Relaxed point defects in Be4WN4 (R3m)

Each is one defect in a periodic cell, named by the atoms that it adds and removes. Nearby atoms may have rearranged, and its site needn't be the most stable one. Unless it was free, the lattice is the bulk crystal's, which may come from another functional.

One N vacancy (Be48N47W12, charge -3), loosely relaxed in r2SCAN:
107
Lattice="-8.5371 4.9289 0 0 9.8578 0 -1.4228 -0.8215 -9.8781" pbc="T T T"
W -8.531 4.932 -8.671
W -1.422 7.397 -8.673
W -2.849 9.86 -8.672
W -4.258 2.469 -8.636
W -1.42 2.47 -8.642
W -5.694 4.923 -8.636
W -2.848 4.929 -8.637
W -7.119 7.399 -8.634
W -4.267 7.4 -8.64
W -8.532 9.863 -8.638
W -5.689 9.852 -8.636
W -7.114 12.326 -8.643
N -2.836 1.68 -7.186
N -7.082 4.09 -7.189
N -4.265 4.108 -7.216
N -1.421 4.122 -7.213
N -8.536 6.61 -7.187
N -5.701 6.567 -7.215
N -2.88 6.554 -7.184
N -7.114 9.042 -7.216
N -4.303 9.017 -7.18
N -1.42 9.04 -7.246
N -8.502 11.493 -7.188
N -5.681 11.498 -7.214
Be -1.41 5.787 -6.469
Be -2.835 8.221 -6.483
Be -4.231 10.674 -6.469
Be -1.414 0.812 -6.445
Be -5.703 3.285 -6.45
Be -2.831 3.269 -6.443
Be -7.149 5.727 -6.436
Be -4.287 5.76 -6.445
Be -8.544 8.209 -6.45
Be -5.694 8.195 -6.444
Be -7.124 10.701 -6.444
Be -8.538 13.159 -6.444
N -1.411 0.814 -4.794
N -5.671 3.272 -4.819
N -2.832 3.287 -4.805
N -7.131 5.741 -4.785
N -4.284 5.742 -4.806
N -1.424 5.768 -4.818
N -8.539 8.237 -4.817
N -5.707 8.206 -4.805
N -2.863 8.205 -4.84
N -7.107 10.691 -4.805
N -4.254 10.67 -4.818
N -8.538 13.157 -4.794
Be -4.258 4.1 -4.67
Be -1.421 4.128 -4.676
Be -2.861 6.567 -4.729
Be -7.117 9.049 -4.663
Be -4.28 9.026 -4.731
Be -5.672 11.492 -4.684
Be -2.821 1.632 -4.619
Be -7.1 4.096 -4.603
Be -8.539 6.587 -4.628
Be -5.721 6.555 -4.592
Be -1.439 9.027 -4.594
Be -8.534 11.527 -4.619
Be -1.339 0.771 -3.052
Be -5.657 3.261 -3.132
Be -2.825 3.289 -3.119
Be -4.267 5.737 -3.12
Be -1.441 5.773 -3.127
Be -8.542 8.249 -3.129
Be -5.701 8.222 -3.119
Be -2.889 8.19 -3.147
Be -7.1 10.696 -3.12
Be -4.259 10.652 -3.127
Be -8.541 13.238 -3.053
Be -7.213 5.696 -3.046
N -2.836 1.637 -2.459
N -7.039 4.06 -2.498
N -4.245 4.093 -2.46
N -1.423 4.14 -2.461
N -5.7 6.567 -2.463
N -8.54 6.655 -2.48
N -1.507 8.988 -2.512
N -7.115 9.063 -2.462
N -8.538 11.513 -2.46
N -5.663 11.484 -2.459
N -2.87 6.559 -2.45
N -4.292 9.021 -2.449
Be -4.248 2.448 -1.623
Be -1.386 2.436 -1.629
Be -5.723 4.906 -1.636
Be -2.844 4.93 -1.624
Be -7.149 7.375 -1.632
Be -4.283 7.385 -1.618
Be -1.436 7.435 -1.635
Be -2.817 9.826 -1.636
Be -8.541 9.882 -1.625
Be -5.689 9.859 -1.624
Be -7.118 12.368 -1.633
Be -8.53 4.945 -0.445
N -4.261 2.464 -0.003
N -1.418 2.495 -0.02
N -5.667 4.916 -0.022
N -2.846 4.931 -0.005
N -7.114 7.424 -0.019
N -4.272 7.392 0
N -1.446 7.383 -0.02
N -2.867 9.846 -0.021
N -8.534 9.866 -0.006
N -5.69 9.86 -0.005
N -7.087 12.313 -0.022

One N vacancy (Be48N47W12, charge +1), loosely relaxed in r2SCAN:
107
Lattice="-8.5371 4.9289 0 0 9.8578 0 -1.4228 -0.8215 -9.8781" pbc="T T T"
N -5.695 1.647 -9.866
N -2.836 1.618 -9.858
N -7.138 4.117 -9.859
N -4.265 4.109 -9.866
N -8.539 6.547 -9.858
N -5.685 6.575 -9.865
N -2.828 6.592 -9.859
N -9.957 9.032 -9.868
N -7.112 9.039 -9.867
N -4.239 9.042 -9.86
N -8.553 11.52 -9.859
W -4.272 2.466 -8.63
W -1.423 2.458 -8.627
W -8.536 4.932 -8.617
W -5.693 4.93 -8.633
W -2.843 4.927 -8.629
W -7.113 7.396 -8.632
W -4.263 7.401 -8.631
W -1.427 7.402 -8.628
W -8.541 9.857 -8.63
W -5.691 9.861 -8.631
W -2.844 9.855 -8.624
W -7.127 12.335 -8.629
N -2.841 1.633 -7.215
N -7.123 4.109 -7.21
N -4.268 4.105 -7.214
N -1.422 4.108 -7.217
N -8.541 6.565 -7.211
N -5.69 6.572 -7.217
N -2.837 6.582 -7.217
N -7.116 9.039 -7.214
N -4.256 9.039 -7.217
N -1.424 9.036 -7.2
N -8.544 11.511 -7.215
N -5.691 11.502 -7.219
Be -1.432 0.817 -6.43
Be -5.681 3.278 -6.427
Be -2.847 3.295 -6.426
Be -4.271 5.746 -6.427
Be -1.425 5.749 -6.424
Be -7.104 5.757 -6.435
Be -8.539 8.228 -6.427
Be -5.696 8.214 -6.427
Be -2.844 8.216 -6.422
Be -7.107 10.674 -6.427
Be -4.272 10.679 -6.425
Be -8.547 13.139 -6.43
N -1.424 0.822 -4.801
N -5.696 3.289 -4.798
N -2.848 3.287 -4.801
N -1.422 5.748 -4.8
N -7.113 5.751 -4.806
N -4.266 5.753 -4.802
N -8.537 8.209 -4.798
N -5.688 8.216 -4.802
N -2.841 8.218 -4.793
N -7.115 10.678 -4.801
N -4.27 10.682 -4.8
N -8.537 13.143 -4.801
Be -2.849 1.646 -4.661
Be -7.118 4.109 -4.699
Be -8.538 6.569 -4.699
Be -5.687 6.575 -4.658
Be -1.42 9.038 -4.688
Be -8.537 11.497 -4.66
Be -4.27 4.11 -4.646
Be -1.424 4.105 -4.641
Be -2.843 6.573 -4.646
Be -7.113 9.034 -4.646
Be -4.266 9.038 -4.647
Be -5.694 11.502 -4.642
Be -1.433 0.829 -3.122
Be -5.699 3.292 -3.109
Be -2.849 3.284 -3.113
Be -1.421 5.749 -3.112
Be -7.104 5.756 -3.124
Be -4.268 5.753 -3.113
Be -8.536 8.206 -3.109
Be -5.688 8.214 -3.113
Be -2.839 8.218 -3.108
Be -7.118 10.677 -3.113
Be -4.268 10.682 -3.112
Be -8.536 13.131 -3.121
N -2.847 1.644 -2.434
N -7.132 4.119 -2.401
N -4.275 4.111 -2.437
N -1.423 4.1 -2.438
N -8.536 6.551 -2.401
N -5.691 6.572 -2.437
N -2.84 6.575 -2.434
N -7.114 9.029 -2.437
N -4.263 9.039 -2.435
N -1.405 9.047 -2.402
N -8.537 11.5 -2.434
N -5.698 11.504 -2.438
Be -8.535 4.93 -1.712
Be -4.276 2.468 -1.613
Be -1.431 2.463 -1.61
Be -5.691 4.939 -1.61
Be -2.847 4.929 -1.614
Be -7.105 7.389 -1.61
Be -4.261 7.397 -1.612
Be -1.416 7.389 -1.611
Be -8.537 9.849 -1.614
Be -5.691 9.857 -1.614
Be -2.846 9.866 -1.611
Be -7.12 12.316 -1.61

One N vacancy (Be48N47W12, charge -1, atomic moments summing to 1.8 μB), loosely relaxed in r2SCAN:
107
Lattice="-8.5371 4.9289 0 0 9.8578 0 -1.4228 -0.8215 -9.8781" pbc="T T T"
N -5.692 1.646 -9.869
N -2.845 1.647 -9.876
N -7.106 4.109 -9.872
N -4.268 4.108 -9.87
N -1.422 4.106 -9.868
N -8.531 6.576 -9.873
N -5.688 6.574 -9.868
N -2.847 6.57 -9.874
N -7.112 9.038 -9.87
N -4.271 9.035 -9.873
N -8.533 11.501 -9.875
W -4.267 2.467 -8.627
W -1.423 2.451 -8.634
W -8.533 4.933 -8.636
W -5.689 4.928 -8.624
W -2.848 4.929 -8.629
W -7.114 7.398 -8.625
W -4.257 7.4 -8.637
W -1.422 7.393 -8.64
W -8.533 9.859 -8.629
W -5.69 9.86 -8.628
W -2.846 9.861 -8.638
W -7.125 12.33 -8.634
N -2.843 1.663 -7.187
N -7.097 4.097 -7.18
N -4.268 4.105 -7.207
N -1.421 4.109 -7.212
N -8.538 6.594 -7.18
N -5.69 6.573 -7.212
N -2.863 6.564 -7.186
N -7.115 9.039 -7.207
N -4.284 9.026 -7.187
N -1.424 9.037 -7.2
N -8.519 11.494 -7.187
N -5.689 11.502 -7.212
Be -1.433 0.821 -6.453
Be -7.122 5.749 -6.453
Be -2.848 8.214 -6.452
Be -8.545 13.137 -6.455
Be -5.688 3.277 -6.439
Be -2.84 3.282 -6.435
Be -4.27 5.757 -6.435
Be -1.423 5.765 -6.446
Be -8.543 8.221 -6.438
Be -5.686 8.212 -6.435
Be -7.115 10.686 -6.435
Be -4.255 10.672 -6.445
N -1.419 0.819 -4.802
N -5.694 3.287 -4.795
N -2.845 3.288 -4.798
N -7.12 5.748 -4.802
N -4.272 5.751 -4.799
N -1.422 5.753 -4.804
N -8.538 8.213 -4.795
N -5.693 8.212 -4.799
N -2.842 8.217 -4.801
N -7.112 10.68 -4.798
N -4.266 10.679 -4.803
N -8.538 13.149 -4.803
Be -2.842 1.643 -4.656
Be -7.116 4.107 -4.74
Be -4.269 4.108 -4.65
Be -1.423 4.111 -4.65
Be -8.538 6.571 -4.726
Be -2.847 6.572 -4.676
Be -4.269 9.036 -4.673
Be -1.422 9.038 -4.723
Be -8.536 11.505 -4.663
Be -5.698 6.568 -4.643
Be -7.114 9.037 -4.648
Be -5.688 11.499 -4.65
Be -1.397 0.804 -3.103
Be -5.701 3.291 -3.107
Be -2.844 3.283 -3.114
Be -7.145 5.731 -3.103
Be -4.269 5.753 -3.114
Be -1.423 5.759 -3.117
Be -8.538 8.207 -3.106
Be -5.69 8.213 -3.114
Be -2.841 8.217 -3.111
Be -7.118 10.684 -3.114
Be -4.263 10.675 -3.117
Be -8.537 13.175 -3.104
N -2.843 1.641 -2.443
N -7.128 4.115 -2.38
N -4.269 4.108 -2.445
N -1.422 4.109 -2.445
N -8.537 6.557 -2.384
N -5.694 6.571 -2.446
N -2.846 6.573 -2.44
N -7.115 9.037 -2.445
N -4.268 9.035 -2.44
N -1.411 9.043 -2.386
N -8.538 11.504 -2.441
N -5.691 11.501 -2.446
Be -4.272 2.464 -1.61
Be -1.424 2.455 -1.608
Be -5.696 4.935 -1.605
Be -2.845 4.93 -1.611
Be -7.112 7.386 -1.607
Be -4.263 7.396 -1.607
Be -1.417 7.397 -1.607
Be -8.539 9.858 -1.608
Be -5.691 9.859 -1.611
Be -2.841 9.86 -1.606
Be -7.123 12.327 -1.607
Be -8.536 4.928 -1.494

One N vacancy (Be48N47W12, charge -2, atomic moments summing to 0.9 μB), loosely relaxed in r2SCAN:
107
Lattice="-8.5371 4.9289 0 0 9.8578 0 -1.4228 -0.8215 -9.8781" pbc="T T T"
W -1.435 2.46 -8.651
W -8.568 4.911 -8.7
W -1.412 7.372 -8.651
W -7.124 12.316 -8.65
W -4.274 2.471 -8.636
W -5.706 4.919 -8.641
W -2.855 4.929 -8.626
W -7.128 7.386 -8.643
W -4.269 7.395 -8.637
W -5.697 9.847 -8.626
W -8.538 9.853 -8.635
W -2.855 9.876 -8.648
N -2.841 1.673 -7.2
N -7.111 4.094 -7.207
N -4.278 4.109 -7.216
N -1.428 4.111 -7.215
N -8.548 6.582 -7.208
N -5.708 6.563 -7.225
N -2.884 6.558 -7.178
N -7.119 9.028 -7.217
N -4.301 9.01 -7.177
N -1.429 9.032 -7.223
N -8.509 11.49 -7.2
N -5.691 11.495 -7.216
Be -5.705 3.291 -6.453
Be -1.421 5.783 -6.456
Be -8.54 8.201 -6.453
Be -2.854 8.21 -6.465
Be -4.239 10.665 -6.456
Be -1.4 0.843 -6.447
Be -2.836 3.268 -6.444
Be -7.157 5.725 -6.428
Be -4.287 5.766 -6.435
Be -5.688 8.192 -6.435
Be -7.126 10.696 -6.444
Be -8.506 13.152 -6.446
N -1.402 0.817 -4.789
N -5.66 3.278 -4.829
N -2.826 3.288 -4.809
N -7.12 5.747 -4.786
N -4.27 5.753 -4.799
N -1.417 5.769 -4.815
N -8.529 8.246 -4.828
N -5.69 8.213 -4.799
N -2.826 8.226 -4.797
Be -1.405 9.047 -4.794
N -7.103 10.696 -4.809
N -4.25 10.675 -4.815
N -8.53 13.164 -4.789
Be -4.25 4.108 -4.691
Be -1.414 4.128 -4.706
Be -2.845 6.58 -4.675
Be -4.261 9.033 -4.676
Be -7.105 9.053 -4.689
Be -5.669 11.498 -4.709
Be -2.818 1.635 -4.607
Be -7.084 4.104 -4.57
Be -8.525 6.6 -4.574
Be -5.711 6.561 -4.583
Be -8.531 11.53 -4.606
Be -5.639 3.261 -3.144
Be -2.822 3.3 -3.122
Be -4.26 5.74 -3.117
Be -1.424 5.758 -3.13
Be -5.696 8.228 -3.117
Be -2.83 8.225 -3.093
Be -8.533 8.272 -3.144
Be -7.089 10.694 -3.123
Be -4.263 10.675 -3.13
Be -1.324 0.781 -3.046
Be -7.194 5.705 -3.048
Be -8.524 13.25 -3.046
N -2.832 1.642 -2.462
N -7.016 4.059 -2.526
N -1.415 4.143 -2.451
N -5.686 6.576 -2.462
N -8.53 6.682 -2.524
N -8.532 11.514 -2.463
N -4.233 4.103 -2.449
N -2.842 6.579 -2.449
N -4.261 9.037 -2.449
N -7.101 9.071 -2.45
N -5.657 11.491 -2.45
N -1.393 9.054 -2.265
Be -4.245 2.461 -1.619
Be -1.375 2.468 -1.642
Be -5.715 4.898 -1.648
Be -2.832 4.926 -1.62
Be -7.154 7.389 -1.648
Be -4.279 7.388 -1.621
Be -1.413 7.371 -1.612
Be -8.528 9.881 -1.62
Be -5.687 9.871 -1.619
Be -2.861 9.879 -1.612
Be -7.087 12.363 -1.642
Be -0.46 9.593 -0.736
N -1.433 2.494 -0.024
N -5.701 4.912 -0.027
N -2.85 4.934 0
N -0.007 4.936 -0.001
N -7.134 7.396 -0.026
N -4.274 7.39 -0.001
N -1.441 7.376 0
N -5.692 9.854 0
N -2.869 9.854 -0.001
N -7.093 12.301 -0.024
N -4.267 12.314 0.001

One Be vacancy (Be47N48W12, charge -2), loosely relaxed in r2SCAN:
107
Lattice="-8.5371 4.9289 0 0 9.8578 0 -1.4228 -0.8215 -9.8781" pbc="T T T"
N -2.844 1.622 -9.858
N -4.275 4.095 -9.864
N -7.128 9.039 -9.864
N -8.553 11.512 -9.858
N -5.677 6.58 -9.831
N -2.845 6.574 -9.82
N -4.263 9.036 -9.821
N -1.418 9.039 -9.831
W -4.271 2.456 -8.628
W -1.423 2.462 -8.635
W -8.518 4.939 -8.635
W -5.685 4.931 -8.62
W -2.848 4.902 -8.627
W -7.112 7.405 -8.619
W -4.257 7.404 -8.561
W -1.441 7.404 -8.573
W -2.844 9.838 -8.57
W -8.547 9.862 -8.63
W -5.712 9.867 -8.626
W -7.122 12.329 -8.634
N -2.843 1.649 -7.196
N -7.095 4.113 -7.207
N -4.271 4.084 -7.204
N -1.419 4.088 -7.207
N -2.845 6.461 -7.233
N -8.523 6.585 -7.208
N -5.697 6.568 -7.189
N -7.135 9.046 -7.203
N -4.361 9.091 -7.23
N -1.324 9.092 -7.238
N -8.531 11.499 -7.196
N -5.706 11.513 -7.208
Be -1.422 0.804 -6.448
Be -5.69 3.283 -6.427
Be -2.847 3.276 -6.426
Be -7.108 5.754 -6.426
Be -4.255 5.756 -6.441
Be -1.439 5.761 -6.446
Be -8.538 8.217 -6.427
Be -5.679 8.223 -6.441
Be -7.123 10.682 -6.426
Be -4.267 10.661 -6.446
Be -8.552 13.151 -6.447
Be -2.845 6.658 -4.903
Be -4.193 8.993 -4.904
Be -1.496 8.994 -4.901
N -1.424 0.807 -4.814
N -5.693 3.285 -4.794
N -2.844 3.283 -4.794
N -7.114 5.75 -4.794
N -4.258 5.759 -4.812
N -1.433 5.759 -4.814
N -8.538 8.214 -4.794
N -5.678 8.219 -4.812
N -7.116 10.681 -4.794
N -4.265 10.666 -4.814
N -8.55 13.149 -4.814
Be -2.844 1.633 -4.661
Be -5.684 6.576 -4.655
N -2.844 8.215 -4.699
Be -8.545 11.506 -4.662
Be -7.125 4.103 -4.648
Be -4.266 4.117 -4.625
Be -1.425 4.119 -4.641
Be -8.546 6.564 -4.649
Be -7.104 9.033 -4.625
Be -5.683 11.493 -4.641
Be -1.433 0.75 -3.125
Be -5.698 3.283 -3.109
Be -2.841 3.278 -3.107
Be -7.118 5.748 -3.104
Be -4.214 5.8 -3.129
Be -1.476 5.801 -3.127
Be -8.543 8.21 -3.109
Be -5.621 8.237 -3.128
Be -2.844 8.216 -3.102
Be -4.251 10.607 -3.127
Be -7.118 10.687 -3.107
Be -8.604 13.17 -3.125
N -4.266 4.108 -2.459
N -7.112 9.038 -2.459
N -2.845 1.628 -2.441
N -7.118 4.109 -2.44
N -1.426 4.107 -2.446
N -8.537 6.567 -2.44
N -5.679 6.579 -2.446
N -8.55 11.509 -2.441
N -5.693 11.498 -2.446
N -2.845 6.563 -2.34
N -4.275 9.041 -2.34
N -1.414 9.041 -2.336
Be -4.272 2.438 -1.627
Be -1.42 2.427 -1.609
Be -8.556 4.918 -1.575
Be -5.663 4.942 -1.627
Be -2.845 4.942 -1.601
Be -7.088 7.411 -1.626
Be -4.241 7.409 -1.572
Be -1.443 7.409 -1.564
Be -2.842 9.833 -1.565
Be -8.561 9.868 -1.627
Be -5.679 9.851 -1.601
Be -7.146 12.343 -1.609
N -4.269 2.47 -0.002
N -5.673 4.931 -0.002
N -7.103 7.407 -0.001
N -8.531 9.855 -0.002

One W vacancy (Be48N48W11, charge -4), loosely relaxed in r2SCAN:
107
Lattice="-8.5371 4.9289 0 0 9.8578 0 -1.4228 -0.8215 -9.8781" pbc="T T T"
N -5.694 1.662 -9.858
N -2.843 1.664 -9.865
N -7.127 4.1 -9.851
N -4.265 4.142 -9.863
N -9.945 9.03 -9.858
N -7.083 9.019 -9.862
N -1.442 9.023 -9.866
N -8.516 11.487 -9.867
N -5.755 6.529 -9.794
N -2.769 6.533 -9.81
N -8.553 6.563 -9.848
N -4.269 9.119 -9.81
W -4.266 2.492 -8.617
W -1.423 2.466 -8.614
W -8.557 4.917 -8.612
W -5.688 4.97 -8.622
W -2.837 4.972 -8.631
W -7.076 7.364 -8.626
W -1.445 7.369 -8.633
W -8.507 9.842 -8.614
W -5.651 9.843 -8.629
W -2.882 9.843 -8.635
W -7.115 12.327 -8.615
N -2.842 1.668 -7.185
N -7.13 4.087 -7.179
N -4.264 4.093 -7.165
N -1.402 4.092 -7.188
N -8.563 6.566 -7.179
N -7.124 9.043 -7.164
N -1.41 9.043 -7.174
N -8.511 11.49 -7.185
N -5.695 11.525 -7.188
N -5.777 6.521 -7.073
N -2.755 6.523 -7.084
N -4.266 9.137 -7.084
Be -4.264 5.847 -6.575
Be -5.604 8.167 -6.574
Be -2.929 8.167 -6.578
Be -1.443 0.825 -6.445
Be -5.701 3.296 -6.445
Be -2.836 3.302 -6.447
Be -7.139 5.735 -6.434
Be -1.397 5.74 -6.433
Be -8.534 8.199 -6.445
Be -7.095 10.676 -6.447
Be -4.265 10.705 -6.433
Be -8.543 13.125 -6.445
Be -5.707 6.562 -4.964
Be -2.83 6.565 -4.954
Be -4.266 9.052 -4.953
N -1.436 0.815 -4.788
N -5.693 3.296 -4.791
N -2.842 3.301 -4.793
Be -4.268 4.134 -4.779
N -7.135 5.738 -4.78
N -1.403 5.743 -4.777
N -4.267 5.763 -4.846
N -8.528 8.207 -4.791
N -5.679 8.208 -4.846
N -2.853 8.209 -4.847
Be -7.09 9.021 -4.78
Be -1.444 9.023 -4.778
N -7.098 10.673 -4.794
N -4.264 10.698 -4.777
N -8.548 13.134 -4.788
Be -2.849 1.658 -4.622
Be -7.128 4.102 -4.627
Be -1.41 4.11 -4.62
Be -8.548 6.561 -4.627
Be -8.524 11.489 -4.622
Be -5.682 11.509 -4.621
Be -4.274 5.814 -3.155
Be -5.639 8.177 -3.155
Be -2.89 8.188 -3.155
Be -1.448 0.785 -3.093
Be -5.668 3.311 -3.103
Be -2.87 3.319 -3.105
Be -7.076 5.772 -3.111
Be -1.461 5.791 -3.102
Be -8.502 8.22 -3.102
Be -7.096 10.639 -3.105
Be -4.251 10.625 -3.102
Be -8.58 13.139 -3.093
N -2.847 1.657 -2.448
N -7.116 4.104 -2.442
N -4.27 4.124 -2.412
N -1.421 4.114 -2.446
N -8.54 6.57 -2.441
N -5.688 6.573 -2.386
N -2.855 6.586 -2.375
N -7.1 9.025 -2.411
N -4.261 9.019 -2.375
N -1.438 9.027 -2.394
N -8.524 11.491 -2.448
N -5.683 11.497 -2.446
Be -4.261 2.442 -1.598
Be -1.431 2.465 -1.608
Be -8.529 4.932 -1.597
Be -5.659 4.958 -1.587
Be -2.881 4.967 -1.59
Be -7.072 7.406 -1.586
Be -5.675 9.805 -1.589
Be -8.552 9.874 -1.598
Be -7.116 12.313 -1.61
Be -4.25 7.403 -1.518
Be -1.497 7.429 -1.522
Be -2.851 9.774 -1.522

One W vacancy (Be48N48W11, charge -3, atomic moments summing to 0.9 μB), loosely relaxed in r2SCAN:
107
Lattice="-8.5371 4.9289 0 0 9.8578 0 -1.4228 -0.8215 -9.8781" pbc="T T T"
N -5.69 1.658 -9.854
N -2.847 1.669 -9.859
N -4.261 4.157 -9.858
N -9.943 9.024 -9.855
N -7.088 9.023 -9.86
N -1.455 9.014 -9.865
N -8.514 11.492 -9.859
N -7.132 4.099 -9.848
N -5.75 6.516 -9.796
N -2.747 6.512 -9.837
N -8.548 6.564 -9.847
N -4.245 9.114 -9.809
W -4.27 2.501 -8.617
W -1.42 2.459 -8.614
W -8.564 4.915 -8.612
W -5.725 4.986 -8.636
W -2.818 4.97 -8.644
W -7.085 7.385 -8.608
W -1.44 7.355 -8.644
W -8.509 9.842 -8.619
W -5.665 9.837 -8.616
W -2.901 9.861 -8.642
W -7.109 12.323 -8.613
N -2.846 1.676 -7.194
N -7.139 4.089 -7.187
N -4.266 4.119 -7.199
N -1.404 4.092 -7.199
N -8.564 6.562 -7.188
N -7.129 9.047 -7.181
N -1.428 9.03 -7.202
N -8.515 11.493 -7.199
N -5.691 11.529 -7.193
N -5.774 6.512 -7.09
N -2.748 6.516 -7.11
N -4.258 9.137 -7.103
Be -4.26 5.843 -6.558
Be -5.597 8.163 -6.568
Be -2.925 8.161 -6.562
Be -1.447 0.821 -6.443
Be -5.7 3.302 -6.442
Be -2.838 3.309 -6.445
Be -7.136 5.737 -6.427
Be -1.403 5.741 -6.426
Be -8.538 8.197 -6.438
Be -7.096 10.681 -6.44
Be -4.264 10.701 -6.427
Be -8.547 13.122 -6.443
Be -5.706 6.561 -4.934
Be -2.83 6.564 -4.904
Be -4.265 9.051 -4.922
N -1.437 0.815 -4.793
N -5.691 3.297 -4.793
N -2.844 3.301 -4.795
N -7.133 5.738 -4.778
N -1.403 5.742 -4.777
N -4.266 5.763 -4.842
N -8.529 8.207 -4.792
N -5.678 8.207 -4.849
N -2.853 8.207 -4.846
Be -7.09 9.021 -4.761
Be -1.443 9.023 -4.752
N -7.098 10.673 -4.795
N -4.264 10.698 -4.777
N -8.547 13.134 -4.792
Be -4.268 4.135 -4.744
Be -2.849 1.658 -4.626
Be -7.127 4.103 -4.626
Be -1.411 4.108 -4.616
Be -8.548 6.56 -4.624
Be -8.524 11.489 -4.613
Be -5.682 11.51 -4.621
Be -4.275 5.813 -3.15
Be -5.64 8.177 -3.152
Be -2.89 8.19 -3.154
Be -1.448 0.789 -3.096
Be -5.671 3.308 -3.102
Be -2.866 3.316 -3.103
Be -7.08 5.771 -3.109
Be -1.456 5.784 -3.103
Be -8.504 8.217 -3.103
Be -7.094 10.642 -3.106
Be -4.251 10.629 -3.101
Be -8.573 13.14 -3.097
N -2.845 1.654 -2.44
N -7.116 4.104 -2.438
N -4.269 4.124 -2.415
N -1.421 4.113 -2.441
N -8.541 6.569 -2.439
N -5.687 6.574 -2.384
N -2.854 6.585 -2.384
N -7.1 9.025 -2.415
N -4.26 9.02 -2.375
N -1.437 9.026 -2.406
N -8.523 11.491 -2.45
N -5.684 11.498 -2.442
Be -4.261 2.441 -1.597
Be -1.429 2.463 -1.609
Be -8.533 4.932 -1.601
Be -5.662 4.957 -1.592
Be -2.879 4.969 -1.593
Be -7.073 7.406 -1.587
Be -5.677 9.81 -1.592
Be -8.548 9.871 -1.603
Be -7.115 12.315 -1.611
Be -4.244 7.405 -1.527
Be -1.486 7.423 -1.549
Be -2.848 9.775 -1.533

One W vacancy (Be48N48W11, charge -5, atomic moments summing to 0.8 μB), loosely relaxed in r2SCAN:
107
Lattice="-8.5371 4.9289 0 0 9.8578 0 -1.4228 -0.8215 -9.8781" pbc="T T T"
N -5.687 1.655 -9.864
N -2.844 1.659 -9.87
N -7.121 4.103 -9.854
N -4.266 4.133 -9.862
N -8.546 6.565 -9.853
N -9.948 9.033 -9.864
N -7.089 9.024 -9.86
N -1.434 9.03 -9.865
N -8.521 11.492 -9.87
N -5.752 6.534 -9.8
N -2.778 6.536 -9.815
N -4.267 9.11 -9.815
W -4.266 2.481 -8.618
W -1.423 2.465 -8.616
W -8.547 4.919 -8.612
W -5.679 4.974 -8.616
W -2.855 4.973 -8.624
W -7.07 7.378 -8.618
W -1.462 7.381 -8.63
W -8.522 9.847 -8.62
W -5.656 9.829 -8.622
W -2.877 9.829 -8.629
W -7.113 12.323 -8.617
N -2.841 1.661 -7.182
N -7.125 4.088 -7.175
N -1.407 4.094 -7.182
N -8.559 6.57 -7.175
N -1.391 9.054 -7.154
N -8.517 11.494 -7.183
N -5.694 11.52 -7.183
N -4.267 4.072 -7.149
N -2.768 6.529 -7.055
N -7.143 9.054 -7.149
N -4.266 9.123 -7.055
N -5.765 6.529 -7.045
Be -4.266 5.856 -6.578
Be -5.597 8.163 -6.578
Be -2.936 8.162 -6.582
Be -7.1 10.679 -6.45
Be -1.438 0.828 -6.448
Be -5.7 3.29 -6.448
Be -2.838 3.296 -6.45
Be -7.135 5.737 -6.439
Be -1.399 5.743 -6.438
Be -8.537 8.203 -6.448
Be -4.262 10.701 -6.438
Be -8.537 13.126 -6.448
Be -5.707 6.562 -4.991
Be -2.829 6.564 -4.984
Be -4.266 9.053 -4.984
N -1.436 0.816 -4.786
N -5.693 3.295 -4.788
N -2.841 3.303 -4.794
Be -4.269 4.136 -4.801
N -7.136 5.737 -4.78
N -1.401 5.744 -4.777
N -4.267 5.762 -4.841
N -8.529 8.207 -4.788
N -5.68 8.208 -4.841
N -2.851 8.21 -4.842
Be -7.089 9.02 -4.802
Be -1.443 9.023 -4.809
N -7.096 10.673 -4.794
N -4.263 10.699 -4.776
N -8.547 13.134 -4.786
Be -2.848 1.66 -4.609
Be -7.128 4.102 -4.622
Be -1.41 4.112 -4.62
Be -8.548 6.561 -4.622
Be -8.522 11.488 -4.609
Be -5.68 11.508 -4.62
Be -4.275 5.816 -3.159
Be -5.637 8.174 -3.159
Be -2.893 8.187 -3.162
Be -1.452 0.781 -3.091
Be -5.665 3.313 -3.103
Be -2.872 3.325 -3.109
Be -7.072 5.773 -3.114
Be -1.462 5.796 -3.102
Be -8.499 8.223 -3.103
Be -7.092 10.635 -3.109
Be -4.248 10.621 -3.102
Be -8.586 13.137 -3.091
N -2.846 1.667 -2.464
N -8.515 11.486 -2.464
N -7.117 4.104 -2.446
N -4.27 4.126 -2.411
N -1.42 4.117 -2.449
N -8.54 6.569 -2.446
N -5.691 6.571 -2.39
N -2.855 6.585 -2.374
N -7.097 9.024 -2.41
N -4.261 9.019 -2.374
N -1.438 9.026 -2.386
N -5.681 11.496 -2.449
Be -4.257 2.439 -1.599
Be -1.432 2.465 -1.61
Be -8.526 4.934 -1.593
Be -5.654 4.962 -1.585
Be -2.884 4.968 -1.587
Be -7.066 7.407 -1.584
Be -5.676 9.803 -1.586
Be -8.552 9.879 -1.599
Be -7.117 12.312 -1.609
Be -4.247 7.405 -1.509
Be -1.526 7.444 -1.506
Be -2.853 9.742 -1.505
